Relaxed structures: I4/mmm MoSi2(001) on Cmcm YSi(111)

12 cells of MoSi2(001) on 4 of YSi(111), with [1-10] along [3-1-2]; the film is strained by +1.7% and +0.5% in the plane and +0.0% along its normal. The learned potential PET-MAD placed the film on the substrate, for up to three pairs of terminations. DFT then relaxed up to 6 Å on each side of the interface, with the rest of the substrate held and the rest of the film rigid, and the same atoms of each slab alone.

The interface (36 Mo, 112 Si and 40 Y atoms), relaxed in r2SCAN+rVV10:
188
Lattice="7.2901 5.5152 0 -8.142 11.0303 0 0 0 38.4" pbc="T T F"
Si -0.999 2.175 7.2
Si -5.07 7.691 7.2
Si 0.611 7.691 7.2
Si -3.46 13.206 7.2
Y 0.444 4.796 7.436
Y 6.125 4.796 7.436
Y -3.627 10.312 7.436
Y 2.054 10.312 7.436
Y 1.816 1.488 8.008
Y -2.255 7.003 8.008
Y 3.426 7.003 8.008
Y -0.645 12.518 8.008
Si -2.35 4.025 8.071
Si 3.33 4.025 8.071
Si -6.421 9.54 8.071
Si -0.741 9.541 8.071
Si -0.939 4.933 9.964
Si 4.741 4.933 9.964
Si -5.01 10.448 9.964
Si 0.67 10.448 9.964
Y -1.078 1.985 10.141
Y -5.149 7.5 10.141
Y 0.531 7.5 10.141
Y -3.54 13.016 10.141
Y 1.849 4.118 10.731
Y -2.222 9.633 10.731
Y 3.459 9.633 10.731
Y -0.612 15.148 10.731
Si -2.386 6.693 10.911
Si 3.294 6.693 10.911
Si -6.457 12.208 10.911
Si -0.777 12.208 10.911
Si -0.918 7.566 12.698
Si 4.763 7.566 12.698
Si -4.989 13.082 12.698
Si 0.692 13.082 12.698
Y -1.092 4.625 12.876
Y 4.588 4.625 12.876
Y -5.163 10.14 12.876
Y 0.517 10.14 12.876
Y 0.241 1.244 13.48
Y -3.83 6.759 13.48
Y 1.85 6.759 13.48
Y -2.221 12.274 13.48
Si 1.675 3.817 13.658
Si -2.396 9.332 13.658
Si 3.285 9.332 13.658
Si -0.786 14.848 13.658
Si 3.125 4.743 15.424
Si -6.597 10.213 15.444
Si -2.548 4.713 15.512
Si -0.916 10.22 15.509
Y -1.078 7.287 15.636
Y 4.552 7.317 15.647
Y -5.188 12.812 15.608
Y 0.526 12.803 15.626
Y -2.249 14.978 16.132
Y -3.812 9.44 16.195
Si 0.032 0.991 16.343
Y 0.225 3.928 16.286
Si -3.977 6.476 16.436
Si 1.645 6.498 16.398
Y 1.848 9.446 16.378
Si -2.365 11.99 16.372
Si 1.455 1.874 18.181
Si -2.536 7.41 18.175
Si -0.97 12.896 18.184
Y 3.023 4.448 18.293
Si 3.076 7.482 18.339
Y -6.789 10.029 18.396
Y -2.592 4.521 18.686
Y -1.1 10.046 18.735
Y 5.841 6.434 18.794
Y -3.971 12.182 18.781
Si -2.402 14.642 18.842
Y 0.311 6.547 19.012
Si -3.962 9.273 18.958
Y 1.859 12.29 19.033
Si 1.709 9.321 19.378
Si 0.224 3.445 19.5
Si 2.322 4.742 20.984
Si 2.926 7.752 20.976
Si -6.526 9.061 21.029
Si -6.18 12.45 20.951
Si -0.797 5.042 21.147
Si -3.868 5.51 21.101
Si -0.236 8.34 21.107
Si -3.456 8.766 21.141
Si 0.084 11.526 21.119
Si -2.745 11.854 21.141
Si -2.506 15.231 21.062
Si -1.177 2.077 21.155
Mo -7.951 11.058 22.244
Mo -4.325 13.814 22.24
Mo 0.646 3.261 22.296
Mo -2.577 3.733 22.34
Mo 4.308 6.006 22.268
Mo 1.079 6.478 22.306
Mo -5.245 7.341 22.329
Mo 1.585 9.654 22.264
Mo -4.785 10.6 22.292
Mo -2.077 6.93 22.362
Mo -1.581 10.087 22.356
Mo -1.142 13.378 22.378
Si 2.508 4.626 23.534
Si -6.138 12.442 23.544
Si -1.181 1.827 23.59
Si -0.723 5.088 23.614
Si -3.893 5.554 23.604
Si 2.915 7.838 23.572
Si -0.245 8.28 23.608
Si -3.444 8.757 23.621
Si -6.59 9.247 23.559
Si 0.237 11.5 23.602
Si -2.998 11.987 23.585
Si -2.52 15.202 23.576
Si 0.647 3.249 24.898
Si -2.541 3.698 24.903
Si 4.28 6.005 24.878
Si 1.116 6.451 24.898
Si -2.076 6.923 24.901
Si -5.262 7.383 24.907
Si 1.577 9.67 24.896
Si -1.607 10.139 24.912
Si -4.79 10.598 24.886
Si -7.958 11.051 24.878
Si -1.138 13.354 24.901
Si -4.329 13.819 24.876
Mo -1.181 1.864 26.192
Mo 2.464 4.622 26.192
Mo -0.716 5.081 26.192
Mo -3.895 5.541 26.192
Mo 2.929 7.839 26.192
Mo -0.25 8.298 26.192
Mo -3.43 8.758 26.192
Mo -6.609 9.217 26.192
Mo 0.215 11.515 26.192
Mo -2.964 11.975 26.192
Mo -6.144 12.435 26.192
Mo -2.499 15.192 26.192
Si 0.641 3.243 27.458
Si -2.538 3.703 27.458
Si 4.286 6.001 27.458
Si 1.107 6.46 27.458
Si -2.073 6.92 27.458
Si -5.253 7.38 27.458
Si 1.572 9.678 27.458
Si -1.607 10.137 27.458
Si -4.787 10.597 27.458
Si -7.966 11.056 27.458
Si -1.142 13.354 27.458
Si -4.321 13.814 27.458
Si -1.181 1.862 28.757
Si 2.464 4.62 28.757
Si -0.716 5.079 28.757
Si -3.895 5.539 28.757
Si 2.929 7.837 28.757
Si -0.25 8.297 28.757
Si -3.43 8.756 28.757
Si -6.609 9.216 28.757
Si 0.215 11.514 28.757
Si -2.964 11.973 28.757
Si -6.144 12.433 28.757
Si -2.499 15.191 28.757
Mo 0.641 3.24 30.015
Mo -2.539 3.7 30.015
Mo 4.286 5.998 30.015
Mo 1.106 6.457 30.015
Mo -2.073 6.917 30.015
Mo -5.253 7.376 30.015
Mo 1.572 9.674 30.015
Mo -1.608 10.134 30.015
Mo -4.787 10.593 30.015
Mo -7.967 11.053 30.015
Mo -1.142 13.351 30.015
Mo -4.322 13.811 30.015
Si -1.179 1.861 31.239
Si 2.466 4.618 31.239
Si -0.714 5.078 31.239
Si -3.893 5.537 31.239
Si 2.931 7.835 31.239
Si -0.248 8.295 31.239
Si -3.428 8.755 31.239
Si -6.607 9.214 31.239
Si 0.217 11.512 31.239
Si -2.962 11.972 31.239
Si -6.142 12.431 31.239
Si -2.497 15.189 31.239

The strained slab of I4/mmm MoSi2(001) alone (36 Mo and 72 Si atoms), relaxed in r2SCAN+rVV10:
108
Lattice="7.2901 5.5152 0 -8.142 11.0303 0 0 0 24" pbc="T T F"
Si -1.203 1.856 6.952
Si 2.442 4.614 6.952
Si -0.737 5.073 6.952
Si -3.917 5.533 6.952
Si 2.908 7.831 6.952
Si -0.272 8.29 6.952
Si -3.452 8.75 6.952
Si -6.631 9.21 6.952
Si 0.194 11.508 6.952
Si -2.986 11.967 6.952
Si -6.166 12.427 6.952
Si -2.52 15.184 6.952
Mo 0.619 3.235 8.135
Mo -2.56 3.694 8.135
Mo 4.264 5.992 8.135
Mo 1.085 6.452 8.135
Mo -2.095 6.912 8.135
Mo -5.274 7.371 8.135
Mo 1.55 9.669 8.135
Mo -1.629 10.129 8.135
Mo -4.809 10.588 8.135
Mo -7.988 11.048 8.135
Mo -1.164 13.346 8.135
Mo -4.343 13.806 8.135
Si -1.203 1.856 9.419
Si 2.442 4.614 9.419
Si -0.738 5.073 9.419
Si -3.917 5.533 9.419
Si 2.907 7.831 9.419
Si -0.272 8.29 9.419
Si -3.452 8.75 9.419
Si -6.631 9.21 9.419
Si 0.193 11.508 9.419
Si -2.986 11.967 9.419
Si -6.166 12.427 9.419
Si -2.521 15.184 9.419
Si 0.619 3.235 10.705
Si -2.561 3.695 10.705
Si 4.264 5.993 10.705
Si 1.084 6.452 10.705
Si -2.095 6.912 10.705
Si -5.275 7.371 10.705
Si 1.55 9.669 10.705
Si -1.63 10.129 10.705
Si -4.809 10.588 10.705
Si -7.989 11.048 10.705
Si -1.164 13.346 10.705
Si -4.344 13.806 10.705
Mo -1.204 1.856 12.004
Mo 2.441 4.614 12.004
Mo -0.738 5.073 12.004
Mo -3.918 5.533 12.004
Mo 2.907 7.831 12.004
Mo -0.273 8.29 12.004
Mo -3.452 8.75 12.004
Mo -6.632 9.21 12.004
Mo 0.193 11.508 12.004
Mo -2.987 11.967 12.004
Mo -6.166 12.427 12.004
Mo -2.521 15.184 12.004
Si 0.618 3.235 13.269
Si -2.561 3.695 13.269
Si 4.263 5.993 13.269
Si 1.084 6.452 13.269
Si -2.096 6.912 13.269
Si -5.275 7.372 13.269
Si 1.549 9.67 13.269
Si -1.63 10.129 13.269
Si -4.81 10.589 13.269
Si -7.989 11.048 13.269
Si -1.165 13.346 13.269
Si -4.344 13.806 13.269
Si -1.204 1.854 14.569
Si 2.441 4.612 14.569
Si -0.739 5.072 14.569
Si -3.918 5.531 14.569
Si 2.907 7.829 14.569
Si -0.273 8.289 14.569
Si -3.453 8.748 14.569
Si -6.632 9.208 14.569
Si 0.193 11.506 14.569
Si -2.987 11.966 14.569
Si -6.166 12.425 14.569
Si -2.521 15.183 14.569
Mo 0.618 3.232 15.827
Mo -2.562 3.692 15.827
Mo 4.263 5.99 15.827
Mo 1.083 6.449 15.827
Mo -2.096 6.909 15.827
Mo -5.276 7.368 15.827
Mo 1.549 9.666 15.827
Mo -1.631 10.126 15.827
Mo -4.81 10.585 15.827
Mo -7.99 11.045 15.827
Mo -1.165 13.343 15.827
Mo -4.345 13.803 15.827
Si -1.202 1.853 17.05
Si 2.443 4.61 17.05
Si -0.737 5.07 17.05
Si -3.916 5.529 17.05
Si 2.908 7.827 17.05
Si -0.271 8.287 17.05
Si -3.451 8.747 17.05
Si -6.63 9.206 17.05
Si 0.194 11.504 17.05
Si -2.985 11.964 17.05
Si -6.165 12.423 17.05
Si -2.52 15.181 17.05
